Relaxed structures from a DFT study of N at the asymmetric 35.4° grain boundary (1 -4 1)/(-11 -4 5) (Σ27) in L12 Al3Sc

They can include metastable forms and reference structures, such as a clean host or a free molecule. Learned potentials proposed many of the starting structures, and made any amorphous part.

A form of the boundary (Al291N8Sc97), relaxed in r2SCAN:
396
Lattice="13.5538 0 -0.0026 -6.1608 15.6828 -0.0142 0.8704 -4.3679 32.0311" pbc="T T T"
Sc 6.777 0 0
Sc 9.227 5.2 -0.006
Al -3.08 7.841 0
Sc -1.84 10.452 0.002
Al -0.609 13.031 0.006
Al -0.619 1.888 0.465
Al 0.611 4.496 0.459
Al 1.846 7.092 0.469
Al 3.098 9.729 0.489
Al 4.341 12.34 0.487
Al 5.553 14.96 0.473
Al 4.299 1.154 0.949
Sc 5.532 3.778 0.928
Al 6.766 6.395 0.934
Sc 8.015 9.006 0.981
Al -4.31 11.615 0.978
Sc -3.076 14.22 0.99
Al 9.245 0.452 1.427
Al 10.454 3.06 1.43
Al -1.853 5.671 1.437
Al -0.622 8.262 1.462
Al 0.63 10.885 1.463
Al 1.869 13.503 1.466
Sc 1.817 2.315 1.94
Al 3.069 4.915 1.945
Sc 4.297 7.548 1.936
Al 5.561 10.165 1.961
Sc 6.786 12.795 1.954
Al -5.542 15.398 1.961
Al 6.773 1.614 2.401
Al 7.974 4.214 2.422
Al 9.245 6.828 2.399
Al -3.064 9.455 2.421
Al -1.832 12.044 2.423
Al -0.595 14.685 2.411
Sc 11.692 0.883 2.849
Al -0.655 3.49 2.868
Sc 0.591 6.074 2.87
Al 1.843 8.704 2.854
Sc 3.116 11.334 2.921
Al 4.353 13.954 2.935
Al 4.322 2.693 3.304
Al 5.568 5.386 3.319
Al 3.097 0.156 3.369
Al 6.767 7.974 3.365
Al 8.022 10.641 3.416
Al -4.323 13.244 3.442
Al 9.2 2.055 3.84
Sc 10.449 4.686 3.833
Sc 1.89 15.113 3.813
Al -1.824 7.275 3.935
Sc -0.605 9.855 3.875
Al 0.655 12.503 3.89
Al 0.59 1.273 4.443
Al 1.682 3.864 4.356
Al 3.005 6.578 4.361
Al 4.322 9.106 4.363
Al 5.553 11.766 4.374
Al 6.742 14.439 4.364
Al 5.613 0.555 4.805
Al 7.977 5.817 4.829
Sc 9.257 8.409 4.753
Sc -1.821 13.653 4.786
Sc 6.658 3.224 4.94
Al -3.034 11.034 4.89
Al 11.674 2.505 5.21
Al 1.882 10.264 5.174
Al 10.496 -0.046 5.307
Al 4.139 4.397 5.34
Al 0.696 7.636 5.363
Al 3.079 12.977 5.388
Al -0.691 5.215 5.453
Al 6.75 9.571 5.691
Sc 3.188 1.758 5.774
Sc 5.516 6.919 5.801
Al -4.235 14.881 5.848
Sc 8.002 12.37 5.888
Al 8.014 1.003 6.226
Al 9.152 3.591 6.174
Al -0.479 11.512 6.193
Al 0.693 14.12 6.288
Al 10.201 6.125 6.462
Sc 1.929 5.225 6.816
N -0.097 6.62 6.816
Al 3.12 7.933 6.83
Al 5.463 13.357 6.758
Al 0.107 3.033 6.85
Sc -1.547 8.468 6.934
Sc 4.177 10.601 6.879
Sc 12.947 0.141 7.045
Al 9.239 10.112 7.024
Al 4.511 -0.617 7.137
Al 8.057 7.596 7.18
N 3.726 12.749 7.271
Al -2.821 12.578 7.45
N -5.154 14.247 7.383
Al 10.529 1.819 7.521
Al 7.148 5.121 7.461
Al 1.211 9.759 7.581
Al 4.72 3.798 7.751
Al 1.95 12.407 7.932
Sc 9.558 -0.791 8.005
Al 6.76 10.781 8.056
Al 2.171 2.352 8.226
Sc -1.252 5.599 8.38
Al 0.981 7.251 8.379
N 5.767 14.344 8.421
Sc 7.349 2.556 8.612
Al 9.822 4.127 8.679
Al 5.866 7.519 8.8
Al -0.493 11.752 8.766
Al 7.44 13.412 8.777
Sc 2.248 -0.468 8.89
Al 4.745 1.215 8.912
Al -2.675 10.311 9.039
Al 3.545 6.046 9.104
Al 8.442 9.072 9.292
Sc 4.722 12.486 9.404
Al -1.343 2.841 9.456
Al 1.078 4.467 9.474
Al 7.116 -0.108 9.709
Al 2.433 10.59 9.755
Al 9.622 1.443 9.89
Al -2.617 7.746 9.888
Al -1.417 14.103 9.9
Sc 8.445 6.294 10.005
Sc -0.183 9.215 9.969
Al 6.001 4.804 10.083
Al -3.817 12.54 10.197
Sc 12.034 -0.029 10.271
Al 4.882 9.655 10.327
Sc 3.519 3.332 10.425
Al 0.977 1.677 10.504
Al 7.268 11.212 10.554
Al 2.343 8.095 10.723
Al 9.576 -1.232 10.94
Al -0.176 6.593 10.909
Sc 1.045 12.91 10.906
Al 10.93 5.117 10.994
Al 8.439 3.618 11.132
Al 6.001 2.115 11.258
Al -1.422 11.426 11.304
Al 3.503 0.588 11.409
Al 1.009 -0.955 11.522
Sc 4.794 6.968 11.582
Al 7.222 8.457 11.597
Sc -3.863 9.948 11.571
Al 2.298 5.467 11.839
Al 5.934 13.285 11.887
Sc -0.174 3.947 11.989
Al 3.519 11.787 12.012
Al 10.934 2.409 12.059
Al 1.07 10.291 12.232
Al 5.966 -0.556 12.365
Sc 8.395 0.973 12.351
Al -1.427 8.744 12.408
Al 9.681 7.257 12.503
Al 7.213 5.789 12.597
Sc -2.65 13.637 12.619
Al 4.762 4.31 12.767
Al 2.272 2.765 12.926
Al -5.103 12.147 12.863
Al -0.213 1.24 13.014
Sc 5.968 10.625 13.008
Al 3.525 9.128 13.103
Al 10.903 -0.214 13.215
Sc 1.053 7.621 13.313
Al 8.417 -1.722 13.409
Al -1.417 6.105 13.47
Sc 9.674 4.605 13.568
Al -0.172 12.488 13.597
Al 7.199 3.137 13.733
Al -2.639 10.985 13.849
Sc 4.742 1.623 13.858
Al 2.27 0.128 14.026
Al 8.426 9.462 14.007
Al 5.958 7.965 14.097
Sc 13.377 -1.377 14.225
Al 3.525 6.479 14.243
Al 1.06 4.959 14.408
Al 4.738 12.812 14.407
Al -1.412 3.458 14.531
Sc 2.289 11.308 14.596
Al 9.672 1.956 14.689
Al -0.172 9.804 14.778
Al 7.189 0.454 14.861
Sc -2.651 8.307 14.943
Al 4.749 -1.033 15.019
Al 8.439 6.799 15.052
Sc 5.977 5.308 15.194
Al -3.872 13.159 15.229
Al 3.515 3.806 15.348
Al 7.207 11.647 15.411
Sc 1.052 2.297 15.486
Al 12.135 0.788 15.631
Al 4.74 10.14 15.569
Al 2.301 8.638 15.716
Sc 9.659 -0.709 15.822
Al -0.18 7.134 15.879
Al 10.906 5.642 16.011
Al 1.048 13.483 15.999
Al 8.437 4.149 16.148
Sc -1.402 11.992 16.205
Al 5.957 2.646 16.311
Al -3.877 10.495 16.396
Al 3.517 1.144 16.458
Sc 7.205 8.986 16.541
Al 1.051 -0.364 16.616
Al 4.742 7.477 16.679
Al 12.13 -1.875 16.798
Sc 2.28 5.976 16.833
Al -0.182 4.485 16.975
Al 3.508 12.316 17.008
Sc 10.909 2.977 17.084
Al 8.43 1.48 17.249
Al 1.068 10.829 17.166
Al -1.415 9.328 17.338
Sc 5.968 -0.024 17.431
Al 9.67 7.825 17.496
Al 3.52 -1.528 17.62
Al 7.197 6.324 17.619
Al 4.733 4.805 17.784
Sc -5.119 12.66 17.802
Al 2.3 3.318 17.93
Al -0.168 1.822 18.02
Al 5.987 11.155 18.001
Al 10.896 0.298 18.178
Sc 3.516 9.66 18.169
Al 1.059 8.147 18.294
Al 8.429 -1.205 18.43
Sc -1.417 6.679 18.459
Al 9.675 5.178 18.557
Al -0.159 13.006 18.618
Sc 7.205 3.662 18.714
Al -2.646 11.498 18.812
Al 4.733 2.156 18.924
Sc 2.289 0.659 19.019
Al 8.471 10.043 19.013
Al 5.985 8.518 19.101
Al 13.361 -0.863 19.164
Al 3.495 6.973 19.26
Sc 10.907 -2.354 19.408
Al 1.045 5.495 19.43
Al -1.423 4.027 19.524
Al 9.685 2.539 19.619
Sc -0.138 10.311 19.675
Al 2.292 11.839 19.662
Al 7.187 0.993 19.795
Al 4.738 -0.504 20.015
Sc 8.432 7.337 20.038
Al -2.677 8.875 19.968
Al 2.323 -2.001 20.14
Al 5.959 5.816 20.188
Al 1.035 2.827 20.43
Sc 3.464 4.315 20.445
Sc 12.12 1.336 20.456
Al 7.248 12.239 20.505
Al 4.754 10.695 20.618
Al 9.679 -0.142 20.723
Al 2.256 9.169 20.769
Al -0.182 7.666 20.895
Al -2.673 6.166 21.033
Sc 7.212 -1.627 21.121
Al 8.433 4.691 21.118
Al -1.319 12.515 21.087
Al 5.915 3.188 21.304
Al 0.989 0.072 21.473
Al 7.28 9.606 21.523
Sc 4.739 7.952 21.602
Al 3.376 1.628 21.7
Al 12.074 -1.256 21.83
Sc -3.777 11.313 21.756
Al 2.256 6.479 21.944
Sc -0.188 4.99 22.021
Al 9.674 -2.819 22.127
Sc 8.441 2.068 22.057
Al 10.874 3.538 22.139
Al -1.365 9.84 22.137
Al 5.825 0.693 22.272
Al 1.141 11.392 22.318
Sc 3.535 -1.202 22.623
Al 7.18 6.816 22.553
Al 9.6 8.442 22.571
Al -0.185 2.211 22.735
Al 4.712 5.237 22.923
Al 10.932 0.973 22.988
Al 3.512 10.069 23.115
Sc 6.009 11.751 23.137
Al 2.391 3.765 23.227
Al 0.818 -2.128 23.25
Al 8.751 -0.468 23.261
Al -1.565 7.157 23.348
Sc 0.909 8.727 23.415
N 2.49 -3.06 23.606
Al 7.277 4.033 23.648
Sc 9.51 5.685 23.647
Al 6.087 8.932 23.801
Al 1.497 0.503 23.971
Sc -1.3 12.075 24.022
Al 6.308 -1.123 24.095
Al 3.537 7.486 24.276
Al 7.047 1.525 24.446
Al -2.272 9.465 24.506
N 13.411 -2.964 24.644
Al 11.078 -1.294 24.577
Al 1.11 6.163 24.566
N 4.531 -1.465 24.756
Al 0.2 3.688 24.847
Al 3.746 11.9 24.89
Al -0.982 1.171 25.003
Sc -4.689 11.143 24.982
Sc 4.081 0.683 25.148
Sc 9.804 2.816 25.093
Al 5.138 3.351 25.197
N 8.354 4.663 25.211
Sc 6.328 6.058 25.211
Al 8.151 8.25 25.177
Al 2.794 -2.073 25.269
Al -1.944 5.159 25.565
Al 7.565 -2.837 25.739
Al 8.736 -0.228 25.834
Al 0.244 10.281 25.801
Al -0.895 7.693 25.853
Sc 0.255 -1.086 26.139
Sc 2.741 4.365 26.226
Al 6.332 12.085 26.165
Al 1.507 1.713 26.336
Sc 5.07 9.525 26.253
Al 5.178 -1.694 26.639
Al 8.949 6.068 26.574
Al 7.561 3.648 26.664
Al 4.118 6.887 26.687
Al -2.239 11.329 26.72
Al -3.416 8.778 26.817
Al 6.376 1.019 26.853
Al 11.292 0.25 27.137
Sc 1.6 8.06 27.087
Sc 10.079 -2.369 27.241
Al 0.281 5.467 27.198
Al 2.644 10.729 27.222
Sc -1 2.875 27.274
Al 7.667 10.011 27.584
Al 1.515 -3.155 27.663
Al 2.704 -0.483 27.653
Al 3.936 2.177 27.664
Al 5.252 4.706 27.666
Al 6.575 7.42 27.67
Al 7.602 -1.219 28.137
Al 10.081 4.009 28.092
Sc 6.368 -3.83 28.214
Sc 8.862 1.428 28.152
Sc -2.192 6.598 28.194
Al -0.942 9.229 28.187
Al 12.58 -1.961 28.585
Al 0.236 0.642 28.611
Al 1.49 3.31 28.662
Al 2.69 5.898 28.708
Al 3.935 8.591 28.723
Al 5.161 11.127 28.658
Al 3.905 -2.67 29.092
Sc 5.142 -0.051 29.106
Al 6.415 2.58 29.173
Sc 7.667 5.21 29.157
Al 8.912 7.793 29.159
Sc -3.435 10.401 29.178
Al 8.853 -3.402 29.616
Al 10.089 -0.76 29.604
Al 11.322 1.828 29.605
Al -0.987 4.456 29.628
Al 0.284 7.07 29.605
Al 1.485 9.669 29.626
Sc 1.471 -1.512 30.073
Al 2.696 1.118 30.066
Sc 3.96 3.736 30.091
Al 5.188 6.368 30.082
Sc 6.441 8.969 30.087
Al 7.638 11.568 30.052
Al 6.389 -2.22 30.561
Al 7.628 0.399 30.564
Al 8.88 3.021 30.565
Al 10.111 5.612 30.59
Al -2.197 8.224 30.597
Al -0.987 10.832 30.6
Sc 11.334 -2.937 31.037
Al 12.567 -0.331 31.049
Sc 0.242 2.277 31.046
Al 1.492 4.888 31.093
Sc 2.726 7.505 31.099
Al 3.958 10.13 31.078
Al 3.917 -1.056 31.54
Al 5.16 1.554 31.538
Al 2.705 -3.676 31.554
Al 6.411 4.191 31.558
Al 7.647 6.788 31.568
Al 8.876 9.396 31.562
Al 8.867 -1.748 32.021

A form of the boundary (Al291N8Sc97), relaxed in r2SCAN:
396
Lattice="13.5538 0 0.0085 -6.1608 15.6828 -0.0077 0.9173 -4.3743 32.0594" pbc="T T T"
Sc 9.243 5.23 0.015
Al -3.08 7.841 0
Al -0.59 13.057 -0.003
Al -0.615 1.891 0.472
Al 0.618 4.5 0.47
Al 1.847 7.094 0.476
Al 3.099 9.73 0.478
Al 4.335 12.34 0.473
Al 5.556 14.957 0.47
Sc 5.535 3.779 0.945
Al 6.774 6.395 0.944
Al 4.301 1.156 0.958
Sc 8.011 9.005 0.976
Al -4.314 11.616 0.97
Sc -3.081 14.224 0.986
Al 9.25 0.449 1.424
Al 10.467 3.054 1.439
Al -1.843 5.673 1.448
Al -0.626 8.267 1.436
Al 0.625 10.886 1.43
Al 1.861 13.501 1.442
Sc 4.307 7.548 1.939
Sc 1.82 2.315 1.953
Al 3.071 4.92 1.961
Al 5.557 10.163 1.952
Sc 6.784 12.787 1.957
Al -5.542 15.395 1.969
Al 6.777 1.613 2.404
Al 7.986 4.211 2.431
Al 9.253 6.832 2.41
Al -3.072 9.458 2.404
Al -1.836 12.049 2.396
Al -0.599 14.681 2.409
Al 1.853 8.708 2.835
Sc 11.696 0.872 2.861
Al -0.647 3.489 2.886
Sc 0.594 6.103 2.9
Sc 3.101 11.329 2.899
Al 4.34 13.947 2.92
Al 4.332 2.689 3.315
Al 5.581 5.386 3.328
Al 3.103 0.15 3.378
Al 6.783 7.98 3.374
Al 8.021 10.632 3.412
Al -4.318 13.242 3.446
Al 9.208 2.048 3.846
Sc 10.457 4.674 3.842
Sc -0.609 9.86 3.836
Sc 1.888 15.115 3.793
Al -1.833 7.263 3.915
Al 0.675 12.52 3.872
Al 1.69 3.874 4.372
Al 3.03 6.591 4.379
Al 4.321 9.099 4.375
Al 5.538 11.751 4.382
Al 6.741 14.42 4.382
Al 0.6 1.264 4.457
Al 5.621 0.552 4.807
Al 8.002 5.82 4.841
Sc 9.286 8.42 4.767
Al -3.064 11.051 4.844
Sc -1.796 13.622 4.797
Sc 6.677 3.227 4.94
Al 11.685 2.485 5.224
Al 1.921 10.309 5.183
Al 10.486 -0.091 5.329
Al 4.158 4.395 5.347
Al 0.718 7.663 5.373
Al 3.096 12.999 5.356
Al -0.68 5.23 5.472
Al 6.768 9.568 5.709
Sc 3.206 1.753 5.786
Sc 5.543 6.908 5.802
N 0.226 9.589 5.935
Sc 8.008 12.364 5.897
Al -4.216 14.875 5.876
Al 8.028 1.005 6.225
Al 9.174 3.583 6.187
Al -0.492 11.492 6.2
Al 0.769 14.151 6.295
Al 10.241 6.135 6.464
Al 5.423 13.304 6.744
Sc 1.961 5.219 6.829
N -0.076 6.685 6.825
Sc 4.21 10.617 6.844
Al 0.106 3.047 6.868
Al 3.192 7.93 6.878
Sc 12.96 0.114 7.047
Sc -1.436 8.527 6.96
Al 9.283 10.122 7.036
Al 4.543 -0.647 7.149
Al 8.089 7.592 7.193
Al -2.807 12.558 7.449
N -5.147 14.254 7.397
Al 10.533 1.78 7.532
Al 7.17 5.12 7.47
Al 1.269 9.709 7.62
Al 4.745 3.795 7.757
Al 2.016 12.343 7.856
Sc 9.556 -0.827 8.014
Al 6.759 10.781 8.068
Al 2.179 2.354 8.232
Sc -1.219 5.612 8.385
Al 1.032 7.227 8.437
N 5.725 14.3 8.408
Sc 7.371 2.563 8.624
Al 9.861 4.123 8.682
Al 5.889 7.541 8.799
Al -0.392 11.761 8.776
Al 7.443 13.424 8.789
Sc 2.262 -0.463 8.898
Al 4.774 1.204 8.92
Al -2.607 10.32 9.044
Al 3.581 6.044 9.12
Al 8.485 9.071 9.297
Al -1.318 2.839 9.454
Al 1.101 4.471 9.486
Sc 4.81 12.477 9.488
Al 7.147 -0.095 9.751
Al 2.494 10.628 9.776
Al 9.634 1.425 9.904
Al -2.58 7.755 9.898
Al -1.382 14.104 9.907
Sc 8.481 6.295 10.011
Sc -0.127 9.215 10.007
Al 6.033 4.805 10.091
Al -3.773 12.548 10.198
Sc 12.059 -0.02 10.287
Sc 3.547 3.333 10.431
Al 4.928 9.65 10.361
Al 1.005 1.683 10.519
Al 7.318 11.216 10.56
Al 2.395 8.112 10.744
Al -0.142 6.592 10.929
Sc 1.085 12.93 10.936
Al 9.601 -1.214 10.968
Al 10.966 5.12 11.001
Al 8.474 3.622 11.14
Al 6.029 2.119 11.271
Al -1.376 11.44 11.308
Al 3.534 0.592 11.418
Al 1.04 -0.949 11.533
Sc 4.835 6.972 11.598
Al 7.265 8.463 11.609
Sc -3.816 9.959 11.573
Al 2.333 5.475 11.849
Al 5.976 13.301 11.917
Sc -0.142 3.95 12.003
Al 3.553 11.802 12.037
Al 10.965 2.412 12.067
Al 1.107 10.303 12.263
Al 5.996 -0.548 12.386
Sc 8.425 0.984 12.379
Al -1.388 8.75 12.427
Al 9.72 7.265 12.514
Al 7.25 5.795 12.607
Sc -2.615 13.642 12.629
Al 4.793 4.315 12.778
Al 2.304 2.771 12.937
Al -5.062 12.154 12.877
Al -0.18 1.247 13.03
Sc 6.014 10.636 13.022
Al 3.565 9.137 13.117
Al 10.937 -0.206 13.236
Sc 1.09 7.624 13.331
Al 8.454 -1.711 13.433
Al -1.381 6.11 13.488
Sc 9.709 4.611 13.578
Al -0.136 12.497 13.614
Al 7.232 3.145 13.747
Sc 4.774 1.631 13.872
Al -2.598 10.993 13.859
Al 2.304 0.136 14.039
Al 8.466 9.47 14.017
Al 5.998 7.973 14.11
Sc 13.415 -1.37 14.241
Al 3.561 6.483 14.258
Al 1.097 4.965 14.423
Al 4.776 12.821 14.43
Al -1.378 3.464 14.547
Sc 2.328 11.319 14.616
Al 9.709 1.965 14.706
Al -0.133 9.812 14.791
Al 7.223 0.464 14.88
Al 4.782 -1.024 15.032
Sc -2.614 8.314 14.957
Al 8.476 6.808 15.066
Sc 6.012 5.317 15.206
Al -3.836 13.166 15.242
Al 3.55 3.814 15.363
Al 7.247 11.655 15.427
Sc 1.088 2.305 15.503
Al 12.17 0.796 15.649
Al 4.779 10.151 15.584
Al 2.339 8.646 15.733
Sc 9.696 -0.699 15.842
Al -0.143 7.141 15.896
Al -2.612 5.65 16.029
Al 1.085 13.492 16.021
Al 8.473 4.159 16.162
Sc -1.366 12 16.216
Al 5.991 2.655 16.325
Al -3.839 10.504 16.408
Al 3.551 1.15 16.473
Al 1.084 -0.354 16.631
Sc 7.243 8.995 16.554
Al 4.78 7.486 16.695
Al 12.167 -1.865 16.816
Sc 2.318 5.984 16.851
Al -0.146 4.493 16.992
Al 3.548 12.325 17.025
Sc 10.944 2.986 17.101
Al 1.107 10.837 17.178
Al 8.463 1.489 17.266
Sc 6.002 -0.018 17.442
Al -1.379 9.336 17.352
Al 9.708 7.836 17.511
Al 3.554 -1.521 17.628
Al 7.234 6.335 17.635
Al 4.77 4.817 17.8
Sc -5.084 12.671 17.817
Al 2.333 3.327 17.948
Al -0.136 1.831 18.04
Al 6.026 11.165 18.019
Al 10.929 0.308 18.199
Sc 3.556 9.67 18.186
Al 1.099 8.155 18.31
Al 8.466 -1.197 18.444
Sc -1.378 6.689 18.48
Al 9.712 5.19 18.57
Al -0.124 13.011 18.624
Sc 7.24 3.676 18.727
Al -2.606 11.506 18.822
Al 4.765 2.164 18.94
Sc 2.317 0.664 19.036
Al 8.511 10.054 19.028
Al 6.026 8.53 19.121
Al 13.393 -0.853 19.181
Al 3.538 6.986 19.28
Sc 10.945 -2.342 19.429
Al -1.39 4.036 19.544
Al 1.081 5.505 19.451
Al 9.719 2.55 19.631
Sc -0.095 10.317 19.679
Al 2.335 11.848 19.672
Al 7.223 0.998 19.795
Al 4.777 -0.501 20.021
Al -2.635 8.888 19.991
Al 2.355 -2 20.141
Sc 8.473 7.351 20.055
Al 5.997 5.826 20.209
Al 1.065 2.838 20.449
Sc 12.147 1.342 20.484
Sc 3.495 4.329 20.46
Al 7.29 12.249 20.525
Al 4.796 10.709 20.639
Al 9.706 -0.139 20.75
Al 2.302 9.181 20.787
Al -0.144 7.679 20.918
Sc 7.246 -1.629 21.122
Al 8.473 4.709 21.128
Al -2.635 6.18 21.057
Al -1.271 12.514 21.09
Al 5.935 3.189 21.313
Al 1.012 0.084 21.498
Al 7.326 9.618 21.539
Sc 4.784 7.968 21.627
Al 3.403 1.651 21.697
Sc -3.729 11.32 21.771
Al 12.103 -1.247 21.86
Sc -0.15 5.005 22.046
Al 2.298 6.496 21.967
Sc 8.458 2.085 22.05
Al 9.713 -2.804 22.15
Al 10.91 3.545 22.16
Al -1.304 9.875 22.154
Al 5.836 0.672 22.282
Al 1.183 11.395 22.307
Sc 3.521 -1.176 22.57
Al 7.229 6.83 22.572
Al 9.648 8.462 22.604
Al -0.154 2.229 22.761
Al 4.749 5.257 22.937
Al 10.937 0.981 23.014
Al 3.557 10.096 23.138
Sc 6.068 11.764 23.159
Al 0.887 -2.123 23.269
Al 8.722 -0.46 23.282
Al 2.442 3.759 23.259
Al -1.531 7.177 23.375
Sc 0.96 8.737 23.434
Al 7.299 4.073 23.621
N 2.605 -2.999 23.65
Sc 9.549 5.689 23.673
Al 6.152 8.947 23.826
Al 1.571 0.52 23.99
Sc -1.225 12.128 24.044
Al 6.315 -1.042 24.202
Al 3.585 7.505 24.301
Al 7.061 1.592 24.438
Al -2.203 9.521 24.526
Al 11.138 -1.257 24.608
Al 1.161 6.18 24.588
N 13.477 -2.953 24.66
Al 0.242 3.709 24.865
Al 3.787 11.947 24.909
Al -0.952 1.179 25.022
Sc -4.63 11.187 25.011
Sc 9.767 2.773 25.098
Sc 4.12 0.683 25.214
Al 5.138 3.371 25.18
N 8.406 4.616 25.232
Sc 6.37 6.081 25.228
Al 8.224 8.253 25.19
Al 2.908 -2.003 25.314
Al -1.91 5.166 25.594
Al 7.562 -2.851 25.763
Al 0.303 10.296 25.833
Al 8.822 -0.191 25.858
Al -0.843 7.717 25.871
N 8.104 1.711 26.123
Sc 0.322 -1.063 26.161
Al 6.385 12.108 26.174
Al 1.563 1.733 26.348
Sc 2.788 4.392 26.256
Sc 5.125 9.548 26.272
Al 9.01 6.07 26.586
Al 5.234 -1.698 26.702
Al 7.612 3.637 26.685
Al 4.172 6.906 26.711
Al -2.155 11.392 26.729
Al -3.355 8.815 26.834
Al 6.41 0.992 26.875
Sc 1.653 8.074 27.118
Al 11.394 0.25 27.214
Al 0.329 5.48 27.217
Sc 10.127 -2.322 27.26
Sc -0.956 2.881 27.291
Al 2.71 10.749 27.25
Al 7.73 10.037 27.601
Al 1.59 -3.119 27.676
Al 2.792 -0.451 27.676
Al 4.009 2.201 27.682
Al 5.3 4.709 27.679
Al 6.64 7.427 27.686
Al 10.163 4.037 28.143
Al 7.656 -1.219 28.186
Sc 8.939 1.44 28.221
Sc -2.127 6.627 28.216
Al -0.878 9.253 28.211
Sc 6.443 -3.815 28.265
Al 12.649 -1.941 28.612
Al 0.309 0.669 28.646
Al 1.547 3.321 28.684
Al 2.75 5.915 28.73
Al 3.998 8.612 28.743
Al 5.227 11.151 28.68
Al 3.991 -2.646 29.138
Sc 5.229 -0.028 29.159
Al 6.477 2.593 29.222
Sc 7.737 5.198 29.158
Al 8.978 7.812 29.172
Sc -3.365 10.429 29.197
Al 8.93 -3.381 29.648
Al -0.922 4.469 29.648
Al 0.344 7.09 29.626
Al 10.166 -0.748 29.662
Al 11.403 1.843 29.654
Al 1.554 9.688 29.653
Al 13.873 -4.094 30.089
Sc 1.547 -1.487 30.101
Al 2.773 1.138 30.106
Sc 4.024 3.752 30.119
Al 5.259 6.38 30.096
Sc 6.51 8.986 30.105
Al 6.469 -2.201 30.616
Al 7.706 0.415 30.628
Al 8.957 3.034 30.622
Al 10.174 5.627 30.609
Al -2.136 8.247 30.618
Al -0.919 10.852 30.634
Sc 11.412 -2.923 31.072
Al 12.644 -0.315 31.088
Sc 0.32 2.295 31.081
Al 1.556 4.906 31.114
Sc 2.795 7.522 31.113
Al 4.029 10.145 31.1
Al 2.774 -3.657 31.587
Al 3.995 -1.039 31.585
Al 5.232 1.571 31.58
Al 6.484 4.207 31.582
Al 7.713 6.801 31.588
Al 8.945 9.41 31.586
Sc -0.912 6.071 32.043
Sc 7.694 -4.374 32.059
Al 8.92 -1.756 32.06

The guest in the perfect crystal (Al108NSc36), relaxed in r2SCAN:
145
Lattice="14.7345 0 0 -5.6671 13.6011 0 4.5337 6.8005 12.2598" pbc="T T T"
Sc 5.675 1.13 0
Al 8.506 1.698 0
Sc 11.335 2.272 0.003
Al -0.568 2.834 -0.001
Al 5.103 3.97 -0.001
Sc 7.934 4.534 0.003
Al 10.763 5.107 0
Sc -1.14 5.674 0.001
Al 1.701 6.239 -0.001
Sc 4.546 6.82 0.001
Al 7.371 7.352 0.022
Sc 10.183 7.948 0.001
Al -1.705 8.505 0
Sc 1.133 9.07 0.003
Al 3.951 9.633 0.022
Al 9.65 10.773 0.023
Sc -2.266 11.337 0.003
Al 0.573 11.9 0
Sc 3.419 12.458 0.001
Al 6.231 13.053 0.022
Sc 9.057 13.587 0.001
Sc 6.799 10.202 0.118
Al 13.036 1.138 2.048
Al 1.133 1.701 2.04
Al 3.968 2.268 2.036
Al 6.804 2.834 2.043
Al 9.636 3.402 2.047
Al 12.466 3.97 2.042
Al 0.567 4.536 2.036
Al 3.401 5.103 2.04
Al 6.234 5.667 2.048
Al 11.898 6.805 2.044
Al -0.002 7.371 2.042
Al 2.832 7.934 2.048
Al -0.567 10.203 2.047
Al -3.965 12.472 2.048
Al -1.132 13.035 2.042
Al 1.704 13.601 2.045
Al 9.071 6.235 2.05
Al 5.659 8.49 2.085
Al 8.515 9.06 2.086
Al 11.336 9.633 2.051
Al 2.265 10.774 2.051
Al 5.086 11.347 2.086
Al 7.943 11.916 2.084
Al 4.53 14.171 2.05
Sc 11.333 2.27 4.089
Al 14.166 2.837 4.078
Sc 2.268 3.402 4.083
Al 5.104 3.968 4.077
Sc 7.936 4.535 4.089
Al 10.768 5.101 4.09
Sc 13.597 5.672 4.078
Al 1.699 6.239 4.078
Sc 4.534 6.803 4.089
Al 7.369 7.366 4.1
Sc 10.206 7.933 4.1
Al 13.035 8.504 4.089
Sc 1.133 9.07 4.089
Al 3.964 9.638 4.101
Sc 6.801 10.203 4.095
Al 9.637 10.768 4.1
Sc -2.265 11.335 4.089
Al 0.566 11.902 4.089
Sc 3.396 12.474 4.1
Al 6.232 13.039 4.1
Sc 9.068 13.603 4.089
Al -2.831 14.167 4.078
Sc 0.005 14.733 4.078
Al 2.835 15.304 4.089
Al 9.635 3.402 6.131
Al 12.467 3.973 6.127
Al 15.287 4.546 6.092
Al 3.409 5.115 6.093
Al 6.236 5.672 6.13
Al 9.07 6.235 6.136
Al 11.905 6.8 6.134
Al 14.731 7.37 6.128
Al 2.835 7.938 6.13
Al 5.667 8.502 6.138
Al 8.501 9.069 6.142
Al 11.337 9.635 6.136
Al -0.567 10.203 6.131
Al 2.265 10.771 6.136
Al 5.1 11.337 6.142
Al 7.935 11.904 6.138
Al 10.767 12.467 6.13
Al -1.129 13.036 6.128
Al 1.697 13.605 6.133
Al 4.533 14.172 6.136
Al 7.366 14.735 6.13
Al 10.193 15.29 6.094
Al -1.685 15.859 6.092
Al 1.136 16.433 6.127
Sc 11.337 17.004 8.06
Sc 7.936 4.536 8.175
Al 10.773 5.1 8.178
Sc 13.62 5.658 8.177
Al 16.432 6.253 8.157
Sc 4.523 6.786 8.177
Al 7.367 7.367 8.179
Sc 10.208 7.932 8.177
Al 13.039 8.499 8.178
Sc 1.134 9.071 8.175
Al 3.966 9.635 8.179
Sc 6.801 10.203 8.183
Al 9.636 10.771 8.179
Sc 12.468 11.334 8.175
Al 0.562 11.907 8.178
Sc 3.393 12.475 8.178
Al 6.235 13.039 8.179
Sc 9.079 13.62 8.177
Al 11.905 14.153 8.156
Sc -0.018 14.749 8.177
Al 2.828 15.306 8.178
Sc 5.667 15.87 8.175
Al 8.486 16.433 8.155
Al -0.549 17.574 8.156
Al 9.07 6.234 10.219
Al 11.922 6.791 10.219
Al 14.752 7.374 10.219
Al 17.552 7.937 10.22
Al 5.657 8.488 10.219
Al 8.509 9.065 10.219
Al 11.338 9.634 10.219
Al 14.168 10.203 10.219
Al 2.264 10.771 10.219
Al 5.093 11.341 10.219
Al 7.945 11.918 10.219
Al 10.785 12.469 10.218
Al 13.585 13.031 10.219
Al 1.68 13.615 10.219
Al 4.532 14.172 10.219
Al 7.36 14.752 10.219
Al 10.213 15.326 10.218
Al 13.013 15.886 10.218
Al 1.131 16.455 10.218
Al 3.967 17.003 10.219
N 11.335 17.003 10.219
Al 6.803 17.552 10.219
Al 9.656 18.121 10.22
Al 12.456 18.681 10.219
Al 0.574 19.254 10.219
Al 7.367 7.367 12.258
Sc 6.801 10.203 12.255
